Relaxed surfaces of RhPt2As4P2 (Pbca)

Miller indices refer to the conventional cell with roughly a = 17.7 Å, b = 5.9 Å, c = 5.9 Å. A slab's termination, or an adsorbate's site, needn't be the most stable one. Unless it was free, the lattice is the bulk crystal's, which may come from another functional.

A (100) slab (16 As, 8 P, 8 Pt and 4 Rh atoms), relaxed in r2SCAN:
36
Lattice="5.9046 0 0 0 5.9017 0 0 0 30.4624" pbc="T T F"
As 0.55 3.679 7.191
As 3.502 5.173 7.191
Pt 2.732 3.016 8.111
Pt 5.684 5.836 8.111
As 2.109 0.644 8.558
As 5.061 2.307 8.558
P 2.302 3.641 10.318
P 5.255 5.212 10.318
Rh 2.996 0 10.802
Rh 0.044 2.951 10.802
P 0.723 0.697 11.423
P 3.675 2.253 11.423
As 0.805 3.621 13.022
As 3.757 5.231 13.022
Pt 0.138 0.009 13.691
Pt 3.091 2.942 13.691
As 2.408 0.68 14.443
As 5.361 2.271 14.443
As 2.408 3.631 16.019
As 5.361 5.222 16.019
Pt 0.138 2.96 16.772
Pt 3.091 5.893 16.772
As 0.805 0.671 17.44
As 3.757 2.28 17.44
P 0.723 3.648 19.04
P 3.675 5.204 19.04
Rh 0.044 0 19.66
Rh 2.996 2.951 19.66
P 2.302 0.69 20.145
P 5.255 2.261 20.145
As 2.109 3.595 21.904
As 5.061 5.258 21.904
Pt 2.732 0.065 22.351
Pt 5.684 2.886 22.351
As 0.55 0.728 23.272
As 3.502 2.222 23.272

A (100) slab with H added as an adsorbate (32 As, 1 H, 16 P, 16 Pt and 8 Rh atoms), relaxed in r2SCAN with the first 36 atoms held:
73
Lattice="5.9046 5.9017 0 -5.9046 5.9017 0 0 0 30.4624" pbc="T T F"
As 0.55 3.679 5.941
As -2.402 5.173 5.941
As 3.502 5.173 5.941
As 0.55 9.581 5.941
Pt 2.732 3.016 6.861
Pt -0.221 5.836 6.861
Pt 5.684 5.836 6.861
Pt 2.732 8.918 6.861
As -0.844 2.307 7.308
As -3.796 6.546 7.308
As 2.109 6.546 7.308
As -0.844 8.208 7.308
P -3.602 3.641 9.068
P 2.302 3.641 9.068
P -0.65 5.212 9.068
P -0.65 11.113 9.068
Rh 0.044 2.951 9.552
Rh -2.909 5.902 9.552
Rh 2.996 5.902 9.552
Rh 0.044 8.853 9.552
P -2.229 2.253 10.173
P -5.182 6.599 10.173
P 0.723 6.599 10.173
P -2.229 8.155 10.173
As 0.805 3.621 11.772
As -2.148 5.231 11.772
As 3.757 5.231 11.772
As 0.805 9.523 11.772
Pt -2.814 2.942 12.441
Pt -5.766 5.911 12.441
Pt 0.138 5.911 12.441
Pt -2.814 8.844 12.441
As -0.544 2.271 13.193
As -3.496 6.582 13.193
As 2.408 6.582 13.193
As -0.544 8.173 13.193
As -3.499 3.63 14.767
As 2.409 3.628 14.773
As -0.543 5.225 14.771
As -0.546 11.126 14.77
Pt 0.135 2.96 15.519
Pt -2.814 5.893 15.52
Pt 3.09 5.894 15.525
Pt 0.136 8.861 15.517
As -2.15 2.283 16.19
As -5.1 6.575 16.191
As 0.805 6.575 16.194
As -2.149 8.181 16.202
P 0.722 3.647 17.786
P -2.222 5.216 17.791
P 3.682 5.217 17.799
P 0.723 9.555 17.786
Rh -2.904 2.959 18.404
Rh -5.851 5.91 18.414
Rh 0.051 5.912 18.414
Rh -2.905 8.853 18.425
P -0.649 2.279 18.912
P -3.601 6.594 18.899
P 2.31 6.599 18.908
P -0.657 8.189 18.902
As 2.131 3.676 20.604
As 2.178 9.499 20.64
As -0.776 5.262 20.665
As 5.127 5.274 20.675
Pt -0.153 2.904 21.123
Pt -3.116 5.927 21.126
Pt 2.802 5.997 21.126
Pt -0.114 8.809 21.138
As -2.339 8.141 21.866
As 0.624 0.738 22.034
As 3.58 8.144 22.047
As 0.622 6.641 22.056
H -2.567 8.356 23.353

A (100) slab with H added as an adsorbate (32 As, 1 H, 16 P, 16 Pt and 8 Rh atoms), relaxed in r2SCAN with the first 36 atoms held:
73
Lattice="5.9046 5.9017 0 -5.9046 5.9017 0 0 0 30.4624" pbc="T T F"
As 0.55 3.679 5.941
As -2.402 5.173 5.941
As 3.502 5.173 5.941
As 0.55 9.581 5.941
Pt 2.732 3.016 6.861
Pt -0.221 5.836 6.861
Pt 5.684 5.836 6.861
Pt 2.732 8.918 6.861
As -0.844 2.307 7.308
As -3.796 6.546 7.308
As 2.109 6.546 7.308
As -0.844 8.208 7.308
P -3.602 3.641 9.068
P 2.302 3.641 9.068
P -0.65 5.212 9.068
P -0.65 11.113 9.068
Rh 0.044 2.951 9.552
Rh -2.909 5.902 9.552
Rh 2.996 5.902 9.552
Rh 0.044 8.853 9.552
P -2.229 2.253 10.173
P -5.182 6.599 10.173
P 0.723 6.599 10.173
P -2.229 8.155 10.173
As 0.805 3.621 11.772
As -2.148 5.231 11.772
As 3.757 5.231 11.772
As 0.805 9.523 11.772
Pt -2.814 2.942 12.441
Pt -5.766 5.911 12.441
Pt 0.138 5.911 12.441
Pt -2.814 8.844 12.441
As -0.544 2.271 13.193
As -3.496 6.582 13.193
As 2.408 6.582 13.193
As -0.544 8.173 13.193
As -3.496 3.628 14.77
As 2.409 3.629 14.769
As -0.541 5.219 14.768
As -0.542 11.129 14.772
Pt 0.14 2.954 15.522
Pt -2.81 5.888 15.519
Pt 3.088 5.896 15.524
Pt 0.137 8.859 15.523
As -2.148 2.283 16.197
As -5.088 6.564 16.2
As 0.8 6.571 16.197
As -2.149 8.175 16.19
P 0.721 3.635 17.788
P -2.258 5.222 17.801
P 3.671 5.2 17.786
P 0.724 9.543 17.798
Rh -2.915 2.944 18.42
Rh -5.864 5.894 18.393
Rh 0.043 5.895 18.418
Rh -2.909 8.847 18.394
P -0.64 2.231 18.879
P 2.303 6.587 18.886
P -0.655 8.147 18.893
P -3.578 6.575 18.988
As 2.112 3.535 20.646
As 5.094 5.243 20.646
As -0.842 5.205 20.657
As 2.122 9.455 20.695
Pt -0.213 2.82 21.082
Pt 2.736 5.909 21.077
Pt -0.222 8.751 21.099
Pt -3.152 5.886 21.276
As 0.552 6.574 22
As 3.514 8.04 22.006
As -2.401 8.116 22.048
As 0.529 0.67 22.107
H -2.877 5.361 22.773

A (100) slab with S added as an adsorbate (32 As, 16 P, 16 Pt, 8 Rh and 1 S atoms), relaxed in r2SCAN with the first 36 atoms held:
73
Lattice="5.9046 5.9017 0 -5.9046 5.9017 0 0 0 30.4624" pbc="T T F"
As 0.55 3.679 5.941
As -2.402 5.173 5.941
As 3.502 5.173 5.941
As 0.55 9.581 5.941
Pt 2.732 3.016 6.861
Pt -0.221 5.836 6.861
Pt 5.684 5.836 6.861
Pt 2.732 8.918 6.861
As -0.844 2.307 7.308
As -3.796 6.546 7.308
As 2.109 6.546 7.308
As -0.844 8.208 7.308
P -3.602 3.641 9.068
P 2.302 3.641 9.068
P -0.65 5.212 9.068
P -0.65 11.113 9.068
Rh 0.044 2.951 9.552
Rh -2.909 5.902 9.552
Rh 2.996 5.902 9.552
Rh 0.044 8.853 9.552
P -2.229 2.253 10.173
P -5.182 6.599 10.173
P 0.723 6.599 10.173
P -2.229 8.155 10.173
As 0.805 3.621 11.772
As -2.148 5.231 11.772
As 3.757 5.231 11.772
As 0.805 9.523 11.772
Pt -2.814 2.942 12.441
Pt -5.766 5.911 12.441
Pt 0.138 5.911 12.441
Pt -2.814 8.844 12.441
As -0.544 2.271 13.193
As -3.496 6.582 13.193
As 2.408 6.582 13.193
As -0.544 8.173 13.193
As -3.498 3.63 14.773
As 2.409 3.63 14.766
As -0.548 5.224 14.765
As -0.544 11.125 14.773
Pt 0.137 2.963 15.513
Pt -2.815 5.893 15.519
Pt 3.087 5.896 15.517
Pt 0.14 8.86 15.524
As -2.158 2.287 16.21
As -5.098 6.575 16.194
As 0.8 6.573 16.189
As -2.146 8.18 16.189
P 0.735 3.652 17.759
P -2.221 5.21 17.809
P 3.68 5.213 17.778
P 0.731 9.534 17.811
Rh -5.842 5.903 18.418
Rh 0.044 5.912 18.411
Rh -2.894 8.849 18.401
Rh -2.894 2.931 18.464
P -0.624 2.271 18.852
P -3.597 6.588 18.917
P 2.298 6.582 18.902
P -0.646 8.173 18.926
As 2.219 3.593 20.638
As 5.084 5.182 20.571
As -0.755 5.326 20.676
As 2.15 9.612 20.672
Pt -0.103 2.959 21.002
Pt 2.804 5.899 21.111
Pt -3.048 6.012 21.208
Pt -0.114 8.803 21.151
As 3.697 8.039 21.789
As 0.544 0.788 21.857
As 0.676 6.662 22.065
As -2.283 8.164 22.093
S -0.687 1.583 23.615

A (100) slab with S added as an adsorbate (32 As, 16 P, 16 Pt, 8 Rh and 1 S atoms), relaxed in r2SCAN with the first 36 atoms held:
73
Lattice="5.9046 5.9017 0 -5.9046 5.9017 0 0 0 30.4624" pbc="T T F"
As 0.55 3.679 5.941
As -2.402 5.173 5.941
As 3.502 5.173 5.941
As 0.55 9.581 5.941
Pt 2.732 3.016 6.861
Pt -0.221 5.836 6.861
Pt 5.684 5.836 6.861
Pt 2.732 8.918 6.861
As -0.844 2.307 7.308
As -3.796 6.546 7.308
As 2.109 6.546 7.308
As -0.844 8.208 7.308
P -3.602 3.641 9.068
P 2.302 3.641 9.068
P -0.65 5.212 9.068
P -0.65 11.113 9.068
Rh 0.044 2.951 9.552
Rh -2.909 5.902 9.552
Rh 2.996 5.902 9.552
Rh 0.044 8.853 9.552
P -2.229 2.253 10.173
P -5.182 6.599 10.173
P 0.723 6.599 10.173
P -2.229 8.155 10.173
As 0.805 3.621 11.772
As -2.148 5.231 11.772
As 3.757 5.231 11.772
As 0.805 9.523 11.772
Pt -2.814 2.942 12.441
Pt -5.766 5.911 12.441
Pt 0.138 5.911 12.441
Pt -2.814 8.844 12.441
As -0.544 2.271 13.193
As -3.496 6.582 13.193
As 2.408 6.582 13.193
As -0.544 8.173 13.193
As -3.496 3.627 14.768
As 2.407 3.63 14.768
As -0.544 5.222 14.764
As -0.54 11.128 14.775
Pt 0.14 2.957 15.523
Pt -2.812 5.89 15.515
Pt 3.091 5.893 15.52
Pt 0.139 8.861 15.525
As -2.144 2.277 16.189
As -5.095 6.568 16.209
As 0.802 6.569 16.194
As -2.148 8.179 16.188
P 0.721 3.638 17.8
P -2.236 5.204 17.774
P 3.672 5.21 17.787
P 0.728 9.549 17.799
Rh -2.905 2.943 18.409
Rh -5.858 5.915 18.43
Rh 0.038 5.889 18.409
Rh -2.894 8.845 18.404
P -0.656 2.255 18.914
P -3.559 6.577 18.935
P 2.301 6.586 18.897
P -0.644 8.145 18.89
As 2.106 3.62 20.633
As 5.044 5.144 20.591
As -0.827 5.247 20.659
As 2.162 9.444 20.663
Pt -3.168 5.921 21.143
Pt 2.766 5.956 21.099
Pt -0.177 8.738 21.112
Pt -0.206 2.925 21.155
As 0.53 0.674 21.898
As -2.389 8.131 21.945
As 0.589 6.593 22.056
As 3.536 8.102 22.077
S -4.27 5.618 23.485

A (010) slab (32 As, 16 P, 16 Pt and 8 Rh atoms), relaxed in r2SCAN:
72
Lattice="5.9046 0 0 0 17.7066 0 0 0 24.5553" pbc="T T F"
As 2.157 2.091 7.111
As 0.692 5.134 7.11
As 0.795 10.945 7.111
As 2.26 13.987 7.11
Pt 5.895 2.925 7.931
Pt 2.962 11.778 7.931
Pt 2.852 5.94 8.016
Pt 0.1 14.793 8.016
P 2.214 8.18 8.058
P 0.738 17.033 8.058
Rh 2.892 0.054 8.15
Rh 0.061 8.907 8.15
As 3.545 3.609 8.38
As 5.312 12.462 8.38
P 5.107 0.761 8.471
As 5.2 6.591 8.485
P 3.75 9.614 8.471
As 3.657 15.444 8.485
As 0.642 3.684 10.119
As 2.31 12.537 10.119
P 2.307 0.668 10.254
As 2.195 6.63 10.272
P 0.645 9.521 10.254
As 0.758 15.483 10.272
Rh 0.054 0.004 10.769
Pt 2.922 2.913 10.783
Pt 5.833 5.968 10.82
Rh 2.898 8.857 10.769
Pt 0.03 11.766 10.783
Pt 3.024 14.821 10.82
As 5.202 2.222 11.446
As 3.655 11.076 11.446
As 3.617 5.191 11.485
P 5.194 8.253 11.492
As 5.24 14.044 11.485
P 3.663 17.107 11.492
As 2.25 2.222 13.11
As 0.665 5.191 13.07
P 2.241 8.253 13.063
As 0.702 11.076 13.11
As 2.288 14.044 13.07
P 0.711 17.107 13.063
Pt 2.881 5.968 13.735
Pt 0.072 14.821 13.735
Rh 3.006 0.004 13.786
Pt 5.874 2.913 13.773
Rh 5.85 8.857 13.786
Pt 2.982 11.766 13.773
P 5.259 0.668 14.302
As 5.147 6.63 14.283
P 3.598 9.521 14.302
As 3.71 15.483 14.283
As 3.595 3.684 14.437
As 5.262 12.537 14.437
P 2.155 0.761 16.084
As 2.248 6.591 16.07
P 0.798 9.614 16.084
As 0.705 15.444 16.07
As 0.593 3.609 16.176
As 2.359 12.462 16.176
Rh 5.844 0.054 16.405
Rh 3.013 8.907 16.405
Pt 5.804 5.94 16.539
P 5.167 8.18 16.498
Pt 3.053 14.793 16.539
P 3.69 17.033 16.498
Pt 2.943 2.925 16.624
Pt 0.01 11.778 16.624
As 5.109 2.091 17.444
As 3.644 5.134 17.445
As 3.748 10.945 17.444
As 5.213 13.987 17.445

A (010) slab with H added as an adsorbate (64 As, 1 H, 32 P, 32 Pt and 16 Rh atoms), relaxed in r2SCAN with the first 72 atoms held:
145
Lattice="11.8093 0 0 0 17.7066 0 0 0 24.5553" pbc="T T F"
As 2.157 2.091 5.861
As 8.062 2.091 5.861
As 0.692 5.134 5.86
As 6.597 5.134 5.86
As 0.795 10.945 5.861
As 6.7 10.945 5.861
As 2.26 13.987 5.86
As 8.165 13.987 5.86
Pt 5.895 2.925 6.681
Pt 11.799 2.925 6.681
Pt 2.962 11.778 6.681
Pt 8.867 11.778 6.681
Pt 2.852 5.94 6.766
Pt 8.757 5.94 6.766
P 2.214 8.18 6.808
P 8.119 8.18 6.808
Pt 0.1 14.793 6.766
Pt 6.005 14.793 6.766
P 0.738 17.033 6.808
P 6.643 17.033 6.808
Rh 2.892 0.054 6.9
Rh 8.796 0.054 6.9
Rh 0.061 8.907 6.9
Rh 5.965 8.907 6.9
As 3.545 3.609 7.13
As 9.45 3.609 7.13
As 5.312 12.462 7.13
As 11.216 12.462 7.13
P 5.107 0.761 7.221
P 11.012 0.761 7.221
As 5.2 6.591 7.235
As 11.105 6.591 7.235
P 3.75 9.614 7.221
P 9.655 9.614 7.221
As 3.657 15.444 7.235
As 9.562 15.444 7.235
As 0.642 3.684 8.869
As 6.547 3.684 8.869
As 2.31 12.537 8.869
As 8.215 12.537 8.869
P 2.307 0.668 9.004
P 8.212 0.668 9.004
As 2.195 6.63 9.022
As 8.099 6.63 9.022
P 0.645 9.521 9.004
P 6.55 9.521 9.004
As 0.758 15.483 9.022
As 6.662 15.483 9.022
Rh 0.054 0.004 9.519
Rh 5.959 0.004 9.519
Pt 2.922 2.913 9.533
Pt 8.827 2.913 9.533
Rh 2.898 8.857 9.519
Rh 8.803 8.857 9.519
Pt 0.03 11.766 9.533
Pt 5.935 11.766 9.533
Pt 5.833 5.968 9.57
Pt 11.738 5.968 9.57
Pt 3.024 14.821 9.57
Pt 8.929 14.821 9.57
As 5.202 2.222 10.196
As 11.107 2.222 10.196
As 3.617 5.191 10.235
As 9.522 5.191 10.235
P 5.194 8.253 10.242
P 11.098 8.253 10.242
As 3.655 11.076 10.196
As 9.559 11.076 10.196
As 5.24 14.044 10.235
As 11.145 14.044 10.235
P 3.663 17.107 10.242
P 9.568 17.107 10.242
As 0.682 5.201 11.824
As 6.538 5.214 11.844
P 2.265 8.26 11.835
P 8.139 8.262 11.795
As 6.613 11.083 11.841
As 2.288 14.033 11.82
As 8.19 14.045 11.82
P 0.711 17.107 11.811
P 6.614 17.104 11.811
As 2.254 2.228 11.865
As 8.15 2.226 11.857
As 0.711 11.07 11.862
Rh 3.006 0.001 12.531
Rh 8.909 0.006 12.535
Pt 5.87 2.912 12.519
Pt 11.781 2.92 12.522
Pt 2.906 5.982 12.506
Pt 8.773 5.973 12.481
Rh 5.894 8.882 12.487
Rh 11.75 8.857 12.546
Pt 2.992 11.752 12.531
Pt 8.888 11.768 12.519
Pt 0.072 14.821 12.484
Pt 5.974 14.818 12.487
P 5.255 0.665 13.046
P 11.162 0.671 13.045
As 11.048 6.63 13.027
As 3.705 15.479 13.029
As 9.614 15.484 13.032
As 5.185 6.689 13.098
P 3.635 9.5 13.112
P 9.488 9.52 13.053
As 3.601 3.693 13.192
As 9.496 3.692 13.178
As 5.269 12.526 13.187
As 11.17 12.535 13.181
P 6.595 9.513 14.747
P 2.152 0.758 14.83
P 8.053 0.766 14.822
As 2.252 6.593 14.848
As 8.118 6.604 14.813
P 0.805 9.614 14.798
As 0.702 15.443 14.821
As 6.602 15.437 14.824
As 0.59 3.612 14.927
As 6.484 3.622 14.899
As 8.251 12.447 14.922
As 2.361 12.465 14.921
Rh 11.742 0.055 15.147
Rh 8.885 8.91 15.148
Rh 5.84 0.054 15.15
P 11.057 8.195 15.219
Rh 2.988 8.905 15.211
P 3.688 17.036 15.248
P 9.587 17.034 15.233
Pt 11.7 5.947 15.284
Pt 5.776 5.952 15.344
Pt 3.053 14.797 15.288
Pt 8.95 14.788 15.285
Pt 2.938 2.919 15.376
Pt 8.836 2.934 15.362
Pt 0.011 11.775 15.369
Pt 5.911 11.75 15.366
P 5.164 8.18 15.802
As 5.115 2.099 16.187
As 11.002 2.096 16.187
As 3.614 5.118 16.232
As 9.528 5.147 16.183
As 9.651 10.94 16.183
As 3.743 10.957 16.195
As 5.209 13.981 16.194
As 11.109 13.981 16.191
H 5.424 8.385 17.185

A (010) slab with H added as an adsorbate (64 As, 1 H, 32 P, 32 Pt and 16 Rh atoms), relaxed in r2SCAN with the first 72 atoms held:
145
Lattice="11.8093 0 0 0 17.7066 0 0 0 24.5553" pbc="T T F"
As 2.157 2.091 5.861
As 8.062 2.091 5.861
As 0.692 5.134 5.86
As 6.597 5.134 5.86
As 0.795 10.945 5.861
As 6.7 10.945 5.861
As 2.26 13.987 5.86
As 8.165 13.987 5.86
Pt 5.895 2.925 6.681
Pt 11.799 2.925 6.681
Pt 2.962 11.778 6.681
Pt 8.867 11.778 6.681
Pt 2.852 5.94 6.766
Pt 8.757 5.94 6.766
P 2.214 8.18 6.808
P 8.119 8.18 6.808
Pt 0.1 14.793 6.766
Pt 6.005 14.793 6.766
P 0.738 17.033 6.808
P 6.643 17.033 6.808
Rh 2.892 0.054 6.9
Rh 8.796 0.054 6.9
Rh 0.061 8.907 6.9
Rh 5.965 8.907 6.9
As 3.545 3.609 7.13
As 9.45 3.609 7.13
As 5.312 12.462 7.13
As 11.216 12.462 7.13
P 5.107 0.761 7.221
P 11.012 0.761 7.221
As 5.2 6.591 7.235
As 11.105 6.591 7.235
P 3.75 9.614 7.221
P 9.655 9.614 7.221
As 3.657 15.444 7.235
As 9.562 15.444 7.235
As 0.642 3.684 8.869
As 6.547 3.684 8.869
As 2.31 12.537 8.869
As 8.215 12.537 8.869
P 2.307 0.668 9.004
P 8.212 0.668 9.004
As 2.195 6.63 9.022
As 8.099 6.63 9.022
P 0.645 9.521 9.004
P 6.55 9.521 9.004
As 0.758 15.483 9.022
As 6.662 15.483 9.022
Rh 0.054 0.004 9.519
Rh 5.959 0.004 9.519
Pt 2.922 2.913 9.533
Pt 8.827 2.913 9.533
Rh 2.898 8.857 9.519
Rh 8.803 8.857 9.519
Pt 0.03 11.766 9.533
Pt 5.935 11.766 9.533
Pt 5.833 5.968 9.57
Pt 11.738 5.968 9.57
Pt 3.024 14.821 9.57
Pt 8.929 14.821 9.57
As 5.202 2.222 10.196
As 11.107 2.222 10.196
As 3.617 5.191 10.235
As 9.522 5.191 10.235
P 5.194 8.253 10.242
P 11.098 8.253 10.242
As 3.655 11.076 10.196
As 9.559 11.076 10.196
As 5.24 14.044 10.235
As 11.145 14.044 10.235
P 3.663 17.107 10.242
P 9.568 17.107 10.242
As 2.245 2.216 11.848
As 0.663 5.188 11.819
As 6.567 5.183 11.82
P 2.24 8.255 11.812
P 8.144 8.251 11.813
As 8.188 14.042 11.823
As 2.317 14.074 11.844
P 0.725 17.1 11.808
P 6.605 17.103 11.815
As 8.149 2.214 11.861
As 0.704 11.081 11.863
As 6.602 11.078 11.862
Rh 2.995 0.006 12.478
Pt 5.867 2.903 12.525
Pt 11.778 2.911 12.518
Pt 2.878 5.967 12.483
Pt 8.783 5.963 12.484
Rh 5.846 8.854 12.536
Rh 11.753 8.856 12.53
Pt 2.983 11.775 12.517
Pt 8.887 11.763 12.521
Pt 0.084 14.818 12.493
Pt 5.968 14.827 12.477
Rh 8.911 17.704 12.539
P 11.17 0.661 13.048
As 5.144 6.627 13.027
As 11.05 6.63 13.028
P 3.597 9.526 13.044
P 9.499 9.517 13.049
As 9.621 15.475 13.031
P 5.231 0.652 13.051
As 3.715 15.475 13.146
As 3.587 3.677 13.177
As 9.496 3.678 13.184
As 5.257 12.547 13.184
As 11.165 12.542 13.183
P 2.176 0.715 14.806
P 8.039 0.754 14.818
As 2.243 6.586 14.819
As 8.145 6.585 14.819
P 0.791 9.615 14.831
P 6.698 9.611 14.838
As 6.594 15.432 14.814
As 0.592 3.604 14.918
As 6.486 3.6 14.927
As 2.353 12.463 14.903
As 8.254 12.454 14.919
As 0.691 15.438 14.866
Rh 3.006 8.908 15.144
Rh 5.823 0.036 15.16
Rh 11.744 0.049 15.155
P 5.159 8.179 15.235
P 11.067 8.18 15.244
Rh 8.913 8.902 15.151
P 9.582 17.033 15.227
Pt 5.792 5.935 15.285
Pt 11.704 5.938 15.284
Pt 8.938 14.79 15.283
Pt 2.937 2.912 15.359
Pt 8.835 2.92 15.37
Pt 0.001 11.777 15.371
Pt 5.903 11.774 15.367
P 3.672 16.996 15.376
Pt 3.011 14.794 15.482
As 5.096 2.084 16.192
As 11.005 2.089 16.179
As 3.634 5.126 16.195
As 9.545 5.127 16.19
As 9.641 10.942 16.199
As 3.726 10.951 16.193
As 5.253 13.972 16.233
As 11.079 13.976 16.193
H 2.449 14.495 16.945

A (010) slab with S added as an adsorbate (64 As, 32 P, 32 Pt, 16 Rh and 1 S atoms), relaxed in r2SCAN with the first 72 atoms held:
145
Lattice="11.8093 0 0 0 17.7066 0 0 0 24.5553" pbc="T T F"
As 2.157 2.091 5.861
As 8.062 2.091 5.861
As 0.692 5.134 5.86
As 6.597 5.134 5.86
As 0.795 10.945 5.861
As 6.7 10.945 5.861
As 2.26 13.987 5.86
As 8.165 13.987 5.86
Pt 5.895 2.925 6.681
Pt 11.799 2.925 6.681
Pt 2.962 11.778 6.681
Pt 8.867 11.778 6.681
Pt 2.852 5.94 6.766
Pt 8.757 5.94 6.766
P 2.214 8.18 6.808
P 8.119 8.18 6.808
Pt 0.1 14.793 6.766
Pt 6.005 14.793 6.766
P 0.738 17.033 6.808
P 6.643 17.033 6.808
Rh 2.892 0.054 6.9
Rh 8.796 0.054 6.9
Rh 0.061 8.907 6.9
Rh 5.965 8.907 6.9
As 3.545 3.609 7.13
As 9.45 3.609 7.13
As 5.312 12.462 7.13
As 11.216 12.462 7.13
P 5.107 0.761 7.221
P 11.012 0.761 7.221
As 5.2 6.591 7.235
As 11.105 6.591 7.235
P 3.75 9.614 7.221
P 9.655 9.614 7.221
As 3.657 15.444 7.235
As 9.562 15.444 7.235
As 0.642 3.684 8.869
As 6.547 3.684 8.869
As 2.31 12.537 8.869
As 8.215 12.537 8.869
P 2.307 0.668 9.004
P 8.212 0.668 9.004
As 2.195 6.63 9.022
As 8.099 6.63 9.022
P 0.645 9.521 9.004
P 6.55 9.521 9.004
As 0.758 15.483 9.022
As 6.662 15.483 9.022
Rh 0.054 0.004 9.519
Rh 5.959 0.004 9.519
Pt 2.922 2.913 9.533
Pt 8.827 2.913 9.533
Rh 2.898 8.857 9.519
Rh 8.803 8.857 9.519
Pt 0.03 11.766 9.533
Pt 5.935 11.766 9.533
Pt 5.833 5.968 9.57
Pt 11.738 5.968 9.57
Pt 3.024 14.821 9.57
Pt 8.929 14.821 9.57
As 5.202 2.222 10.196
As 11.107 2.222 10.196
As 3.617 5.191 10.235
As 9.522 5.191 10.235
P 5.194 8.253 10.242
P 11.098 8.253 10.242
As 3.655 11.076 10.196
As 9.559 11.076 10.196
As 5.24 14.044 10.235
As 11.145 14.044 10.235
P 3.663 17.107 10.242
P 9.568 17.107 10.242
As 2.241 2.224 11.84
As 0.665 5.192 11.821
As 6.567 5.175 11.822
P 2.243 8.257 11.812
P 8.146 8.252 11.811
As 8.178 14.05 11.825
As 2.332 14.083 11.848
P 0.724 17.109 11.798
P 6.588 17.108 11.833
As 8.141 2.211 11.862
As 0.712 11.083 11.86
As 6.603 11.084 11.865
Rh 2.97 0.025 12.471
Rh 8.914 0 12.545
Pt 5.858 2.894 12.535
Pt 11.774 2.914 12.517
Pt 2.881 5.969 12.487
Pt 8.782 5.965 12.485
Rh 5.852 8.854 12.532
Rh 11.757 8.859 12.534
Pt 2.988 11.779 12.521
Pt 8.892 11.77 12.52
Pt 0.089 14.826 12.483
Pt 5.952 14.837 12.486
P 11.175 0.662 13.05
As 5.15 6.627 13.027
As 11.049 6.63 13.03
P 3.604 9.528 13.042
P 9.506 9.521 13.043
As 9.622 15.479 13.024
P 5.213 0.637 13.111
As 3.582 3.674 13.183
As 9.492 3.677 13.181
As 11.175 12.546 13.178
As 5.253 12.557 13.185
As 3.684 15.52 13.151
P 2.236 0.663 14.723
P 8.042 0.757 14.802
As 2.252 6.586 14.826
As 8.15 6.583 14.823
P 0.803 9.623 14.82
P 6.712 9.604 14.827
As 6.595 15.439 14.829
As 0.73 15.451 14.828
As 0.596 3.591 14.916
As 6.483 3.6 14.93
As 2.376 12.498 14.924
As 8.277 12.461 14.92
Rh 11.773 0.056 15.148
Rh 3.015 8.915 15.143
Rh 8.925 8.902 15.146
Rh 5.855 0.051 15.221
P 5.169 8.181 15.24
P 11.081 8.181 15.23
P 9.598 17.048 15.216
Pt 5.797 5.938 15.288
Pt 11.715 5.934 15.284
Pt 8.957 14.802 15.279
Pt 2.934 2.895 15.359
Pt 8.838 2.92 15.369
Pt 0.017 11.787 15.368
Pt 5.926 11.767 15.357
Pt 3.062 14.828 15.406
P 3.682 17.069 15.788
As 5.1 2.105 16.226
As 11.006 2.088 16.181
As 3.643 5.122 16.191
As 9.556 5.125 16.19
As 9.658 10.94 16.197
As 3.741 10.96 16.184
As 5.266 13.959 16.221
As 11.117 13.997 16.18
S 2.993 16.327 17.537
